Relaxed surfaces of Pb2SSe (R-3m)

Miller indices refer to the conventional cell with roughly a = 4.3 Å, c = 20.9 Å. A slab's termination, or an adsorbate's site, needn't be the most stable one. Unless it was free, the lattice is the bulk crystal's, which may come from another functional.

A (10-14) slab (10 Pb, 5 S and 5 Se atoms), relaxed in r2SCAN+rVV10:
20
Lattice="4.2722 0 0 0 8.544 0 0 0 26.5791" pbc="T T F"
Se 2.136 2.122 7.294
Pb 0 4.34 7.337
S 2.136 6.388 7.394
Pb 0 8.49 7.376
Pb 2.136 2.078 10.215
Se 0 4.265 10.236
Pb 2.136 6.462 10.195
S 0 8.537 10.162
Pb 0 0.062 13.245
S 2.136 2.136 13.29
Pb 0 4.211 13.334
Se 2.136 6.408 13.29
Se 0 0.007 16.343
Pb 2.136 2.194 16.364
S 0 4.279 16.417
Pb 2.136 6.354 16.384
Pb 0 4.327 19.203
S 2.136 6.429 19.185
Pb 0 8.477 19.242
Se 2.136 2.15 19.285

A (21-34) slab (16 Pb, 8 S and 8 Se atoms), relaxed in r2SCAN+rVV10:
32
Lattice="7.3993 0 0 2.4667 11.0307 0 0 0 23.9107" pbc="T T F"
Se 3.646 1.594 7.277
Pb 2.385 4.518 7.434
Pb 7.482 9.962 7.406
S 8.621 7.133 7.458
Pb 6.024 2.661 8.493
Se 4.811 5.465 8.557
Pb 3.495 8.23 8.568
S 9.701 10.948 8.613
Pb 2.425 1.15 9.781
S 1.314 3.89 9.858
Pb 7.466 6.619 9.854
Se 6.229 9.397 9.891
Se 4.978 2.22 11.101
S 2.506 7.739 11.081
Pb 3.655 4.992 11.228
Pb 8.705 10.46 11.224
Pb 7.445 3.281 12.683
Pb 4.86 8.844 12.686
S 1.194 0.534 12.83
Se 6.121 6.053 12.81
Se 7.337 9.906 14.019
Pb 3.634 1.654 14.057
S 2.386 4.383 14.052
Pb 8.674 7.123 14.13
Pb 0.205 0.043 15.343
S 3.865 8.356 15.298
Se 6.289 2.808 15.354
Pb 5.075 5.612 15.418
S 2.478 1.14 16.453
Pb 1.315 3.755 16.477
Pb 6.084 9.341 16.505
Se 7.453 6.679 16.634

A (10-17) slab (28 Pb, 14 S and 14 Se atoms), relaxed in r2SCAN+rVV10:
56
Lattice="8.5444 0 0 -2.1361 11.0992 0 0 0 30.6978" pbc="T T F"
Se 0.012 6.584 7.314
Pb 6.619 4.622 7.917
Pb 1.945 4.635 7.955
S 0.01 2.741 8.425
S 4.288 2.405 8.577
Pb 2.261 0.544 8.967
Pb 6.318 0.559 9.043
Se 2.173 9.542 9.497
Se 6.39 9.454 9.581
Pb -0.014 7.482 9.996
Pb 4.32 7.541 10.2
S 2.123 5.296 10.63
S 6.414 5.336 10.574
Pb 0.009 3.393 11.241
Pb 4.272 3.394 11.153
Se 2.12 1.207 11.74
Se 6.419 1.214 11.869
Pb 2.107 10.223 12.445
Pb 6.445 10.22 12.395
S 4.25 8.155 12.88
S 0.018 8.218 13.137
Pb 2.104 6.198 13.557
Pb 6.44 6.196 13.597
Se -0.012 4.106 14.251
Se 4.285 4.102 14.28
Pb 6.381 1.972 14.828
Pb 2.154 2.002 14.875
S 4.295 -0.001 15.31
S 8.522 0.001 15.387
Pb -0.018 9.097 15.823
Pb 4.299 9.127 15.869
Se 2.148 6.994 16.447
Se 6.396 6.997 16.418
Pb 0.033 4.902 17.141
Pb 4.24 4.903 17.101
S 2.118 2.881 17.561
S 6.431 2.944 17.817
Pb 0.029 0.876 18.252
Pb 4.236 0.879 18.302
Se 4.262 9.886 18.828
Se 0.017 9.893 18.958
Pb 2.127 7.707 19.457
Pb 6.409 7.705 19.544
S 0.013 5.803 20.068
S 4.266 5.764 20.124
Pb 6.361 3.558 20.498
Pb 2.15 3.617 20.702
Se 4.291 1.645 21.117
Se -0.037 1.557 21.201
Pb 4.362 10.54 21.655
Pb -0.125 10.556 21.73
S 6.393 8.694 22.121
S 2.126 8.358 22.273
Pb 0.191 6.465 22.742
Pb 4.061 6.477 22.781
Se 2.124 4.515 23.384

A (11-26) slab (28 Pb, 14 S and 14 Se atoms), relaxed in r2SCAN+rVV10:
56
Lattice="8.544 0 0 -4.2724 14.1692 0 0 0 27.24" pbc="T T F"
Pb 4.145 3.652 7.503
Pb -2.088 10.832 7.602
Se 6.314 2.01 8.11
Se 4.344 9.128 8.19
S 2.256 1.958 8.26
S -0.165 9.119 8.293
Pb 0.007 0.073 9.115
Pb 4.259 0.155 9.065
Pb 1.979 7.146 9.105
Pb -2.116 7.285 9.145
Se 4.185 5.167 9.951
S -2.201 12.238 9.988
S 0.032 5.25 10.083
Se 2.19 12.284 10.054
Pb 1.999 3.232 10.796
Pb 6.498 3.258 10.8
Pb 0.015 10.333 10.844
Pb 4.263 10.325 10.863
S -0.028 1.201 11.551
Se 4.29 1.251 11.743
S -2.121 8.297 11.749
Se 2.103 8.29 11.659
Pb -0.081 6.364 12.612
Pb 2.188 13.496 12.648
Pb -2.186 13.469 12.726
Pb 4.339 6.391 12.8
Se 2.171 4.465 13.619
S 6.352 4.495 13.557
Se -0.037 11.636 13.621
S 4.327 11.606 13.683
Pb -2.205 9.71 14.44
Pb 4.32 2.632 14.514
Pb -0.054 2.605 14.592
Pb 2.215 9.737 14.628
Se 2.116 0.681 15.497
S 4.256 7.804 15.491
Se 0.031 7.811 15.581
S 6.434 0.731 15.689
Pb 2.12 5.768 16.396
Pb 6.415 5.776 16.377
Pb 4.18 12.843 16.44
Pb 0.135 12.869 16.444
Se -0.056 3.817 17.186
S 2.102 10.851 17.157
S 4.335 3.863 17.252
Se -2.051 10.934 17.289
Pb 6.399 1.859 18.124
Pb 4.25 8.815 18.095
Pb 0.155 8.955 18.135
Pb 2.147 1.776 18.175
S 2.3 6.982 18.947
Se 6.335 6.973 19.05
S -0.122 14.143 18.98
Se -4.179 14.091 19.129
Pb 4.222 5.269 19.638
Pb -2.011 12.449 19.737
